Relaxed structures from a DFT study of the reaction Te (adatom) + Si (top layer) → Te (top layer) + Si (adatom) (incorporation of an adatom) on clean Si(001)-2×1, strained by +1.5% in its plane

They can include metastable forms and reference structures, such as a clean host or a free molecule. Learned potentials proposed many of the starting structures, and made any amorphous part.

A slab (H32Si112Te), relaxed in r2SCAN+rVV10 with the first 64 atoms held:
145
Lattice="15.6054 0 0 0 15.6054 0 0 0 25" pbc="T T F"
H 1.951 0.807 6
H 5.852 0.807 6
H 9.753 0.807 6
H 13.655 0.807 6
H 1.951 3.094 6
H 5.852 3.094 6
H 9.753 3.094 6
H 13.655 3.094 6
H 1.951 4.708 6
H 5.852 4.708 6
H 9.753 4.708 6
H 13.655 4.708 6
H 1.951 6.996 6
H 5.852 6.996 6
H 9.753 6.996 6
H 13.655 6.996 6
H 1.951 8.61 6
H 5.852 8.61 6
H 9.753 8.61 6
H 13.655 8.61 6
H 1.951 10.897 6
H 5.852 10.897 6
H 9.753 10.897 6
H 13.655 10.897 6
H 1.951 12.511 6
H 5.852 12.511 6
H 9.753 12.511 6
H 13.655 12.511 6
H 1.951 14.798 6
H 5.852 14.798 6
H 9.753 14.798 6
H 13.655 14.798 6
Si 1.951 1.951 6.955
Si 5.852 1.951 6.955
Si 9.753 1.951 6.955
Si 13.655 1.951 6.955
Si 1.951 5.852 6.955
Si 5.852 5.852 6.955
Si 9.753 5.852 6.955
Si 13.655 5.852 6.955
Si 1.951 9.753 6.955
Si 5.852 9.753 6.955
Si 9.753 9.753 6.955
Si 13.655 9.753 6.955
Si 1.951 13.655 6.955
Si 5.852 13.655 6.955
Si 9.753 13.655 6.955
Si 13.655 13.655 6.955
Si 0 1.951 8.3
Si 3.901 1.951 8.3
Si 7.803 1.951 8.3
Si 11.704 1.951 8.3
Si 0 5.852 8.3
Si 3.901 5.852 8.3
Si 7.803 5.852 8.3
Si 11.704 5.852 8.3
Si 0 9.753 8.3
Si 3.901 9.753 8.3
Si 7.803 9.753 8.3
Si 11.704 9.753 8.3
Si 0 13.655 8.3
Si 3.901 13.655 8.3
Si 7.803 13.655 8.3
Si 11.704 13.655 8.3
Si 7.757 0.001 9.638
Si 11.73 0.001 9.636
Si 15.555 0.001 9.626
Si 3.943 3.912 9.613
Si 15.589 3.906 9.64
Si 15.554 7.804 9.633
Si 3.959 11.706 9.638
Si 7.777 11.707 9.648
Si 15.582 11.703 9.643
Si 3.906 15.594 9.625
Si 7.805 3.895 9.652
Si 11.761 3.901 9.652
Si 3.934 7.799 9.658
Si 7.76 7.802 9.652
Si 11.724 7.795 9.65
Si 11.73 11.711 9.667
Si 1.921 0.001 10.876
Si 9.746 0.009 10.887
Si 1.982 3.908 10.874
Si 9.795 3.897 10.934
Si 1.925 7.802 10.88
Si 9.736 7.767 10.912
Si 1.977 11.703 10.878
Si 9.739 11.707 10.942
Si 5.851 3.924 11.025
Si 5.811 15.572 11.042
Si 13.649 0.012 11.061
Si 13.69 3.924 11.084
Si 5.854 7.789 11.115
Si 13.646 7.802 11.076
Si 5.87 11.711 11.091
Si 13.669 11.698 11.087
Si 9.821 1.922 12.237
Si 1.966 1.955 12.175
Si 9.782 5.833 12.247
Si 1.954 5.852 12.192
Si 9.757 9.721 12.215
Si 1.949 9.754 12.186
Si 1.952 13.655 12.182
Si 9.687 13.698 12.231
Si 5.764 1.952 12.329
Si 13.716 1.959 12.45
Si 13.699 13.67 12.446
Si 5.861 5.815 12.506
Si 13.64 5.872 12.488
Si 13.648 9.747 12.481
Si 5.841 9.758 12.492
Si 5.846 13.662 12.501
Si 7.804 1.958 13.467
Si 0.148 1.859 13.701
Si 3.801 2.059 13.697
Si 11.715 2.142 13.732
Si 7.951 5.644 13.729
Si 3.788 5.735 13.721
Si 11.585 5.903 13.729
Si 0.109 5.959 13.71
Si 11.589 9.632 13.729
Si 0.112 9.65 13.709
Si 3.776 9.858 13.718
Si 7.933 9.886 13.663
Si 3.779 13.548 13.711
Si 11.641 13.695 13.661
Si 0.131 13.771 13.717
Si 7.886 13.706 13.79
Si 2.921 0.006 14.425
Si 10.828 0.134 14.427
Si 1.014 3.915 14.434
Si 2.912 7.795 14.442
Si 0.99 11.706 14.435
Si 10.675 11.691 14.405
Si 8.505 0.159 14.896
Si 8.792 3.705 14.906
Si 8.464 11.748 15.03
Si 0.694 0.017 15.127
Si 3.246 3.89 15.136
Si 11.166 3.982 15.083
Si 0.682 7.803 15.12
Si 3.216 11.707 15.132
Te 8.476 7.778 15.197
Si 11.222 7.773 15.224
Si 7.382 2.052 15.83

A slab (H32Si112Te), relaxed in r2SCAN+rVV10 with the first 64 atoms held:
145
Lattice="15.6054 0 0 0 15.6054 0 0 0 25" pbc="T T F"
H 1.951 0.807 6
H 5.852 0.807 6
H 9.753 0.807 6
H 13.655 0.807 6
H 1.951 3.094 6
H 5.852 3.094 6
H 9.753 3.094 6
H 13.655 3.094 6
H 1.951 4.708 6
H 5.852 4.708 6
H 9.753 4.708 6
H 13.655 4.708 6
H 1.951 6.996 6
H 5.852 6.996 6
H 9.753 6.996 6
H 13.655 6.996 6
H 1.951 8.61 6
H 5.852 8.61 6
H 9.753 8.61 6
H 13.655 8.61 6
H 1.951 10.897 6
H 5.852 10.897 6
H 9.753 10.897 6
H 13.655 10.897 6
H 1.951 12.511 6
H 5.852 12.511 6
H 9.753 12.511 6
H 13.655 12.511 6
H 1.951 14.798 6
H 5.852 14.798 6
H 9.753 14.798 6
H 13.655 14.798 6
Si 1.951 1.951 6.955
Si 5.852 1.951 6.955
Si 9.753 1.951 6.955
Si 13.655 1.951 6.955
Si 1.951 5.852 6.955
Si 5.852 5.852 6.955
Si 9.753 5.852 6.955
Si 13.655 5.852 6.955
Si 1.951 9.753 6.955
Si 5.852 9.753 6.955
Si 9.753 9.753 6.955
Si 13.655 9.753 6.955
Si 1.951 13.655 6.955
Si 5.852 13.655 6.955
Si 9.753 13.655 6.955
Si 13.655 13.655 6.955
Si 0 1.951 8.3
Si 3.901 1.951 8.3
Si 7.803 1.951 8.3
Si 11.704 1.951 8.3
Si 0 5.852 8.3
Si 3.901 5.852 8.3
Si 7.803 5.852 8.3
Si 11.704 5.852 8.3
Si 0 9.753 8.3
Si 3.901 9.753 8.3
Si 7.803 9.753 8.3
Si 11.704 9.753 8.3
Si 0 13.655 8.3
Si 3.901 13.655 8.3
Si 7.803 13.655 8.3
Si 11.704 13.655 8.3
Si 7.768 -0.001 9.646
Si 11.737 -0.001 9.634
Si 3.935 3.912 9.611
Si 7.791 3.903 9.64
Si 11.752 3.903 9.649
Si 15.582 3.905 9.642
Si 11.725 7.794 9.649
Si 15.554 7.803 9.631
Si 3.961 11.707 9.641
Si 15.58 11.703 9.647
Si 3.913 15.594 9.629
Si 15.561 15.604 9.625
Si 3.932 7.801 9.657
Si 7.76 7.8 9.653
Si 7.779 11.706 9.651
Si 11.728 11.71 9.669
Si 1.926 -0.001 10.877
Si 1.975 3.905 10.875
Si 9.773 3.904 10.913
Si 1.924 7.804 10.88
Si 9.738 7.773 10.913
Si 1.978 11.704 10.878
Si 9.739 11.714 10.947
Si 9.763 15.602 10.895
Si 5.844 3.926 11.019
Si 5.821 15.574 11.05
Si 13.677 3.913 11.086
Si 5.851 7.799 11.113
Si 13.647 7.804 11.073
Si 5.874 11.719 11.095
Si 13.665 11.697 11.094
Si 13.657 15.602 11.057
Si 9.828 1.943 12.191
Si 1.968 1.953 12.178
Si 9.762 5.829 12.247
Si 1.948 5.852 12.187
Si 9.758 9.724 12.21
Si 1.949 9.754 12.188
Si 1.957 13.655 12.185
Si 5.775 1.96 12.331
Si 9.715 13.69 12.253
Si 13.716 1.942 12.443
Si 5.839 5.823 12.494
Si 13.651 5.868 12.48
Si 13.646 9.741 12.485
Si 5.842 9.766 12.496
Si 5.865 13.666 12.515
Si 13.686 13.664 12.462
Si 7.832 1.951 13.45
Si 0.145 1.848 13.701
Si 11.679 1.955 13.669
Si 3.806 2.057 13.698
Si 3.776 5.739 13.719
Si 7.918 5.67 13.719
Si 0.113 5.958 13.711
Si 11.594 5.956 13.722
Si 0.111 9.649 13.711
Si 11.584 9.617 13.729
Si 3.777 9.862 13.722
Si 7.938 9.899 13.664
Si 3.787 13.55 13.712
Si 11.631 13.693 13.689
Si 0.13 13.768 13.714
Si 7.913 13.709 13.808
Si 2.926 0.006 14.429
Si 1.009 3.907 14.43
Si 2.907 7.8 14.443
Si 0.99 11.705 14.437
Si 10.709 11.675 14.423
Si 11.012 3.917 14.749
Si 10.959 0.038 14.807
Si 8.587 0.156 14.902
Si 8.648 3.712 14.915
Si 8.493 11.743 15.042
Si 0.697 0.01 15.128
Si 3.239 3.889 15.131
Si 0.678 7.803 15.124
Si 3.216 11.709 15.133
Te 8.449 7.786 15.198
Si 11.202 7.783 15.256
Si 7.338 1.954 15.817

A slab (H32Si112Te), relaxed in r2SCAN+rVV10 with the first 64 atoms held:
145
Lattice="15.6054 0 0 0 15.6054 0 0 0 25" pbc="T T F"
H 1.951 0.807 6
H 5.852 0.807 6
H 9.753 0.807 6
H 13.655 0.807 6
H 1.951 3.094 6
H 5.852 3.094 6
H 9.753 3.094 6
H 13.655 3.094 6
H 1.951 4.708 6
H 5.852 4.708 6
H 9.753 4.708 6
H 13.655 4.708 6
H 1.951 6.996 6
H 5.852 6.996 6
H 9.753 6.996 6
H 13.655 6.996 6
H 1.951 8.61 6
H 5.852 8.61 6
H 9.753 8.61 6
H 13.655 8.61 6
H 1.951 10.897 6
H 5.852 10.897 6
H 9.753 10.897 6
H 13.655 10.897 6
H 1.951 12.511 6
H 5.852 12.511 6
H 9.753 12.511 6
H 13.655 12.511 6
H 1.951 14.798 6
H 5.852 14.798 6
H 9.753 14.798 6
H 13.655 14.798 6
Si 1.951 1.951 6.955
Si 5.852 1.951 6.955
Si 9.753 1.951 6.955
Si 13.655 1.951 6.955
Si 1.951 5.852 6.955
Si 5.852 5.852 6.955
Si 9.753 5.852 6.955
Si 13.655 5.852 6.955
Si 1.951 9.753 6.955
Si 5.852 9.753 6.955
Si 9.753 9.753 6.955
Si 13.655 9.753 6.955
Si 1.951 13.655 6.955
Si 5.852 13.655 6.955
Si 9.753 13.655 6.955
Si 13.655 13.655 6.955
Si 0 1.951 8.3
Si 3.901 1.951 8.3
Si 7.803 1.951 8.3
Si 11.704 1.951 8.3
Si 0 5.852 8.3
Si 3.901 5.852 8.3
Si 7.803 5.852 8.3
Si 11.704 5.852 8.3
Si 0 9.753 8.3
Si 3.901 9.753 8.3
Si 7.803 9.753 8.3
Si 11.704 9.753 8.3
Si 0 13.655 8.3
Si 3.901 13.655 8.3
Si 7.803 13.655 8.3
Si 11.704 13.655 8.3
Si 3.906 0.012 9.625
Si 7.757 0 9.639
Si 11.729 -0.001 9.636
Si 15.555 -0.001 9.626
Si 3.959 3.899 9.638
Si 7.777 3.898 9.649
Si 15.582 3.903 9.643
Si 15.553 7.802 9.633
Si 3.944 11.693 9.613
Si 15.59 11.7 9.639
Si 11.731 3.894 9.666
Si 3.934 7.806 9.659
Si 7.759 7.804 9.652
Si 11.724 7.81 9.651
Si 7.806 11.711 9.654
Si 11.761 11.705 9.652
Si 1.921 0 10.876
Si 1.978 3.904 10.877
Si 9.74 3.898 10.944
Si 1.925 7.804 10.881
Si 9.734 7.837 10.912
Si 1.983 11.698 10.874
Si 9.797 11.708 10.936
Si 9.746 15.597 10.888
Si 5.811 0.034 11.042
Si 5.851 11.682 11.026
Si 5.87 3.895 11.092
Si 13.67 3.909 11.086
Si 5.854 7.816 11.115
Si 13.646 7.803 11.076
Si 13.69 11.682 11.083
Si 13.648 15.594 11.06
Si 9.691 1.909 12.233
Si 1.952 1.951 12.18
Si 1.949 5.852 12.187
Si 9.758 5.885 12.213
Si 1.953 9.754 12.191
Si 9.784 9.771 12.248
Si 1.967 13.651 12.175
Si 9.822 13.683 12.24
Si 5.764 13.654 12.33
Si 13.701 1.937 12.444
Si 13.717 13.646 12.447
Si 5.847 1.943 12.502
Si 5.841 5.847 12.493
Si 13.647 5.858 12.481
Si 13.64 9.734 12.487
Si 5.86 9.789 12.507
Si 7.804 13.648 13.469
Si 0.131 1.834 13.714
Si 11.646 1.912 13.666
Si 3.777 2.058 13.711
Si 3.777 5.748 13.72
Si 7.935 5.715 13.663
Si 0.11 5.956 13.71
Si 11.587 5.971 13.728
Si 0.109 9.645 13.709
Si 11.587 9.697 13.729
Si 3.787 9.87 13.721
Si 7.951 9.959 13.73
Si 3.8 13.549 13.699
Si 11.718 13.462 13.735
Si 0.147 13.746 13.7
Si 7.888 1.9 13.789
Si 0.987 3.901 14.437
Si 10.674 3.912 14.41
Si 2.908 7.811 14.44
Si 1.011 11.69 14.435
Si 10.832 15.472 14.427
Si 2.913 15.6 14.424
Si 8.79 11.9 14.908
Si 8.507 15.447 14.896
Si 8.462 3.856 15.03
Si 3.213 3.9 15.131
Si 0.678 7.802 15.121
Si 11.165 11.621 15.082
Si 3.244 11.716 15.136
Si 0.686 15.588 15.129
Te 8.48 7.825 15.197
Si 11.224 7.827 15.228
Si 7.383 13.555 15.833

A slab (H32Si112Te), relaxed in r2SCAN+rVV10 with the first 64 atoms held:
145
Lattice="15.6054 0 0 0 15.6054 0 0 0 25" pbc="T T F"
H 1.951 0.807 6
H 5.852 0.807 6
H 9.753 0.807 6
H 13.655 0.807 6
H 1.951 3.094 6
H 5.852 3.094 6
H 9.753 3.094 6
H 13.655 3.094 6
H 1.951 4.708 6
H 5.852 4.708 6
H 9.753 4.708 6
H 13.655 4.708 6
H 1.951 6.996 6
H 5.852 6.996 6
H 9.753 6.996 6
H 13.655 6.996 6
H 1.951 8.61 6
H 5.852 8.61 6
H 9.753 8.61 6
H 13.655 8.61 6
H 1.951 10.897 6
H 5.852 10.897 6
H 9.753 10.897 6
H 13.655 10.897 6
H 1.951 12.511 6
H 5.852 12.511 6
H 9.753 12.511 6
H 13.655 12.511 6
H 1.951 14.798 6
H 5.852 14.798 6
H 9.753 14.798 6
H 13.655 14.798 6
Si 1.951 1.951 6.955
Si 5.852 1.951 6.955
Si 9.753 1.951 6.955
Si 13.655 1.951 6.955
Si 1.951 5.852 6.955
Si 5.852 5.852 6.955
Si 9.753 5.852 6.955
Si 13.655 5.852 6.955
Si 1.951 9.753 6.955
Si 5.852 9.753 6.955
Si 9.753 9.753 6.955
Si 13.655 9.753 6.955
Si 1.951 13.655 6.955
Si 5.852 13.655 6.955
Si 9.753 13.655 6.955
Si 13.655 13.655 6.955
Si 0 1.951 8.3
Si 3.901 1.951 8.3
Si 7.803 1.951 8.3
Si 11.704 1.951 8.3
Si 0 5.852 8.3
Si 3.901 5.852 8.3
Si 7.803 5.852 8.3
Si 11.704 5.852 8.3
Si 0 9.753 8.3
Si 3.901 9.753 8.3
Si 7.803 9.753 8.3
Si 11.704 9.753 8.3
Si 0 13.655 8.3
Si 3.901 13.655 8.3
Si 7.803 13.655 8.3
Si 11.704 13.655 8.3
Si 3.913 0.011 9.629
Si 7.769 0.001 9.646
Si 11.737 0.001 9.634
Si 15.561 0.002 9.625
Si 3.96 3.898 9.64
Si 15.579 3.903 9.647
Si 11.724 7.811 9.649
Si 15.554 7.802 9.632
Si 3.935 11.693 9.611
Si 7.792 11.702 9.64
Si 11.752 11.702 9.649
Si 15.582 11.701 9.642
Si 7.779 3.9 9.65
Si 11.728 3.895 9.669
Si 3.932 7.805 9.657
Si 7.76 7.805 9.652
Si 1.926 0.002 10.877
Si 9.763 0.003 10.895
Si 1.978 3.903 10.878
Si 9.738 3.891 10.947
Si 1.924 7.802 10.88
Si 9.737 7.833 10.913
Si 1.975 11.701 10.875
Si 9.773 11.701 10.913
Si 5.821 0.031 11.049
Si 5.844 11.679 11.019
Si 13.657 0.003 11.058
Si 5.874 3.887 11.094
Si 13.665 3.908 11.094
Si 5.851 7.806 11.113
Si 13.647 7.802 11.073
Si 13.677 11.693 11.087
Si 1.957 1.952 12.184
Si 1.949 5.852 12.188
Si 9.757 5.882 12.209
Si 1.948 9.754 12.187
Si 9.763 9.776 12.247
Si 1.968 13.653 12.178
Si 9.829 13.662 12.192
Si 9.715 1.915 12.253
Si 5.776 13.645 12.331
Si 13.715 13.664 12.445
Si 5.866 1.939 12.515
Si 13.686 1.942 12.462
Si 5.843 5.839 12.495
Si 13.645 5.865 12.484
Si 13.651 9.738 12.481
Si 5.839 9.781 12.494
Si 7.833 13.652 13.449
Si 0.13 1.837 13.714
Si 11.632 1.91 13.689
Si 3.787 2.057 13.711
Si 3.778 5.745 13.722
Si 7.938 5.706 13.665
Si 0.111 5.956 13.711
Si 11.583 5.988 13.728
Si 0.113 9.647 13.712
Si 11.594 9.653 13.723
Si 3.776 9.867 13.718
Si 7.918 9.935 13.719
Si 3.807 13.55 13.697
Si 11.678 13.649 13.672
Si 0.145 13.757 13.701
Si 7.913 1.895 13.807
Si 0.99 3.9 14.437
Si 10.709 3.929 14.422
Si 2.908 7.806 14.443
Si 1.009 11.698 14.43
Si 2.926 15.601 14.428
Si 11.017 11.689 14.761
Si 10.96 15.566 14.811
Si 8.652 11.893 14.913
Si 8.589 15.448 14.9
Si 8.494 3.861 15.041
Si 3.217 3.897 15.133
Si 0.678 7.802 15.123
Si 3.24 11.718 15.13
Si 0.698 15.595 15.128
Te 8.449 7.819 15.199
Si 11.202 7.823 15.254
Si 7.343 13.651 15.816

A slab (H32Si112Te), relaxed in r2SCAN+rVV10 with the first 64 atoms held:
145
Lattice="15.6054 0 0 0 15.6054 0 0 0 25" pbc="T T F"
H 1.951 0.807 6
H 5.852 0.807 6
H 9.753 0.807 6
H 13.655 0.807 6
H 1.951 3.094 6
H 5.852 3.094 6
H 9.753 3.094 6
H 13.655 3.094 6
H 1.951 4.708 6
H 5.852 4.708 6
H 9.753 4.708 6
H 13.655 4.708 6
H 1.951 6.996 6
H 5.852 6.996 6
H 9.753 6.996 6
H 13.655 6.996 6
H 1.951 8.61 6
H 5.852 8.61 6
H 9.753 8.61 6
H 13.655 8.61 6
H 1.951 10.897 6
H 5.852 10.897 6
H 9.753 10.897 6
H 13.655 10.897 6
H 1.951 12.511 6
H 5.852 12.511 6
H 9.753 12.511 6
H 13.655 12.511 6
H 1.951 14.798 6
H 5.852 14.798 6
H 9.753 14.798 6
H 13.655 14.798 6
Si 1.951 1.951 6.955
Si 5.852 1.951 6.955
Si 9.753 1.951 6.955
Si 13.655 1.951 6.955
Si 1.951 5.852 6.955
Si 5.852 5.852 6.955
Si 9.753 5.852 6.955
Si 13.655 5.852 6.955
Si 1.951 9.753 6.955
Si 5.852 9.753 6.955
Si 9.753 9.753 6.955
Si 13.655 9.753 6.955
Si 1.951 13.655 6.955
Si 5.852 13.655 6.955
Si 9.753 13.655 6.955
Si 13.655 13.655 6.955
Si 0 1.951 8.3
Si 3.901 1.951 8.3
Si 7.803 1.951 8.3
Si 11.704 1.951 8.3
Si 0 5.852 8.3
Si 3.901 5.852 8.3
Si 7.803 5.852 8.3
Si 11.704 5.852 8.3
Si 0 9.753 8.3
Si 3.901 9.753 8.3
Si 7.803 9.753 8.3
Si 11.704 9.753 8.3
Si 0 13.655 8.3
Si 3.901 13.655 8.3
Si 7.803 13.655 8.3
Si 11.704 13.655 8.3
Si 3.949 0.009 9.619
Si 11.766 0.001 9.641
Si 15.594 0.003 9.637
Si 15.546 3.902 9.637
Si 3.961 7.803 9.64
Si 7.781 7.811 9.647
Si 15.587 7.802 9.641
Si 3.898 11.693 9.623
Si 7.757 11.702 9.64
Si 11.727 11.702 9.64
Si 15.547 11.702 9.631
Si 7.796 15.603 9.645
Si 3.931 3.896 9.656
Si 7.761 3.9 9.658
Si 11.709 3.896 9.66
Si 11.748 7.813 9.655
Si 1.984 0.004 10.875
Si 9.793 0.019 10.898
Si 1.922 3.899 10.879
Si 9.726 3.89 10.943
Si 1.98 7.799 10.878
Si 9.759 7.839 10.915
Si 1.915 11.703 10.879
Si 9.742 11.72 10.897
Si 5.856 0.024 11.04
Si 5.806 11.676 11.034
Si 13.694 0.012 11.074
Si 5.847 3.872 11.113
Si 13.633 3.902 11.083
Si 5.876 7.796 11.093
Si 13.679 7.8 11.085
Si 13.64 11.704 11.073
Si 1.957 1.949 12.19
Si 1.949 5.85 12.186
Si 9.757 5.883 12.202
Si 1.945 9.75 12.183
Si 9.734 9.804 12.243
Si 1.963 13.657 12.179
Si 9.827 13.669 12.19
Si 9.737 1.93 12.265
Si 5.771 13.648 12.339
Si 13.702 13.659 12.45
Si 5.881 1.91 12.528
Si 13.66 1.956 12.48
Si 5.84 5.843 12.49
Si 13.646 5.851 12.482
Si 5.817 9.756 12.482
Si 13.667 9.756 12.469
Si 7.831 13.643 13.454
Si 3.793 1.831 13.717
Si 11.615 1.826 13.728
Si 0.119 2.051 13.711
Si 0.111 5.748 13.71
Si 7.936 5.685 13.651
Si 3.777 5.946 13.719
Si 11.578 5.963 13.716
Si 3.766 9.643 13.718
Si 11.612 9.651 13.72
Si 0.118 9.858 13.715
Si 7.882 9.916 13.71
Si 0.137 13.559 13.7
Si 3.8 13.757 13.701
Si 11.675 13.807 13.699
Si 7.94 1.853 13.816
Si 1.014 0.003 14.437
Si 2.909 3.885 14.442
Si 10.738 3.882 14.404
Si 0.991 7.799 14.44
Si 2.911 11.709 14.43
Si 10.863 11.751 14.38
Si 8.558 11.875 14.914
Si 8.767 15.432 14.885
Si 8.519 3.844 15.011
Si 0.679 3.899 15.121
Si 3.221 7.795 15.136
Si 0.682 11.713 15.121
Si 3.246 15.592 15.134
Te 8.425 7.808 15.19
Si 11.166 7.809 15.24
Si 11.145 15.59 15.183
Si 7.381 13.761 15.814

A slab (H32Si112Te), relaxed in r2SCAN+rVV10 with the first 64 atoms held:
145
Lattice="15.6054 0 0 0 15.6054 0 0 0 25" pbc="T T F"
H 1.951 0.807 6
H 5.852 0.807 6
H 9.753 0.807 6
H 13.655 0.807 6
H 1.951 3.094 6
H 5.852 3.094 6
H 9.753 3.094 6
H 13.655 3.094 6
H 1.951 4.708 6
H 5.852 4.708 6
H 9.753 4.708 6
H 13.655 4.708 6
H 1.951 6.996 6
H 5.852 6.996 6
H 9.753 6.996 6
H 13.655 6.996 6
H 1.951 8.61 6
H 5.852 8.61 6
H 9.753 8.61 6
H 13.655 8.61 6
H 1.951 10.897 6
H 5.852 10.897 6
H 9.753 10.897 6
H 13.655 10.897 6
H 1.951 12.511 6
H 5.852 12.511 6
H 9.753 12.511 6
H 13.655 12.511 6
H 1.951 14.798 6
H 5.852 14.798 6
H 9.753 14.798 6
H 13.655 14.798 6
Si 1.951 1.951 6.955
Si 5.852 1.951 6.955
Si 9.753 1.951 6.955
Si 13.655 1.951 6.955
Si 1.951 5.852 6.955
Si 5.852 5.852 6.955
Si 9.753 5.852 6.955
Si 13.655 5.852 6.955
Si 1.951 9.753 6.955
Si 5.852 9.753 6.955
Si 9.753 9.753 6.955
Si 13.655 9.753 6.955
Si 1.951 13.655 6.955
Si 5.852 13.655 6.955
Si 9.753 13.655 6.955
Si 13.655 13.655 6.955
Si 0 1.951 8.3
Si 3.901 1.951 8.3
Si 7.803 1.951 8.3
Si 11.704 1.951 8.3
Si 0 5.852 8.3
Si 3.901 5.852 8.3
Si 7.803 5.852 8.3
Si 11.704 5.852 8.3
Si 0 9.753 8.3
Si 3.901 9.753 8.3
Si 7.803 9.753 8.3
Si 11.704 9.753 8.3
Si 0 13.655 8.3
Si 3.901 13.655 8.3
Si 7.803 13.655 8.3
Si 11.704 13.655 8.3
Si 3.919 -0.001 9.648
Si 3.953 3.9 9.633
Si 3.919 7.802 9.64
Si 7.753 7.803 9.64
Si 11.731 7.801 9.627
Si 15.57 7.789 9.615
Si 3.955 11.707 9.63
Si 7.779 11.707 9.64
Si 11.748 11.704 9.639
Si 15.602 11.714 9.628
Si 15.532 15.602 9.648
Si 7.797 3.909 9.656
Si 11.754 3.906 9.653
Si 15.574 3.905 9.655
Si 7.761 15.598 9.664
Si 11.711 15.602 9.655
Si 1.913 -0.001 10.879
Si 1.975 3.898 10.879
Si 9.786 3.929 10.93
Si 1.925 7.8 10.879
Si 9.743 7.824 10.874
Si 1.982 11.706 10.879
Si 9.765 11.721 10.894
Si 9.74 15.584 10.942
Si 13.661 7.768 11.027
Si 13.691 11.73 11.041
Si 5.87 3.888 11.074
Si 13.659 3.907 11.117
Si 5.829 7.81 11.078
Si 5.86 11.718 11.071
Si 5.828 15.595 11.098
Si 13.611 15.592 11.108
Si 1.943 1.949 12.187
Si 9.76 1.958 12.217
Si 1.942 5.849 12.183
Si 9.802 5.916 12.213
Si 1.939 9.752 12.183
Si 9.701 9.765 12.166
Si 1.94 13.655 12.19
Si 13.729 9.739 12.322
Si 9.734 13.623 12.268
Si 5.84 1.948 12.487
Si 13.643 1.944 12.505
Si 5.799 5.846 12.452
Si 13.638 5.877 12.515
Si 5.81 9.766 12.459
Si 5.853 13.646 12.5
Si 13.63 13.629 12.514
Si 11.672 9.728 13.453
Si 7.897 5.819 13.6
Si 7.886 9.979 13.615
Si 0.111 1.844 13.719
Si 7.905 1.833 13.718
Si 3.773 2.048 13.716
Si 11.579 2.029 13.745
Si 3.762 5.744 13.723
Si 0.113 5.96 13.716
Si 0.093 9.649 13.694
Si 3.765 9.864 13.713
Si 3.776 13.541 13.714
Si 7.906 13.591 13.746
Si 0.103 13.754 13.714
Si 11.567 5.879 13.802
Si 11.577 13.494 13.811
Si 0.986 3.9 14.443
Si 2.888 7.809 14.433
Si 0.972 11.698 14.434
Si 2.896 15.594 14.437
Si 8.824 3.846 14.46
Si 10.686 15.57 14.47
Si 11.033 7.961 14.928
Si 10.69 11.505 14.887
Si 8.466 15.543 15.006
Si 3.214 3.893 15.138
Si 11.03 3.929 15.088
Si 0.657 7.813 15.124
Si 3.201 11.701 15.136
Si 8.324 11.702 15.133
Si 0.668 15.599 15.132
Te 8.363 7.845 15.156
Si 12.105 9.868 15.819
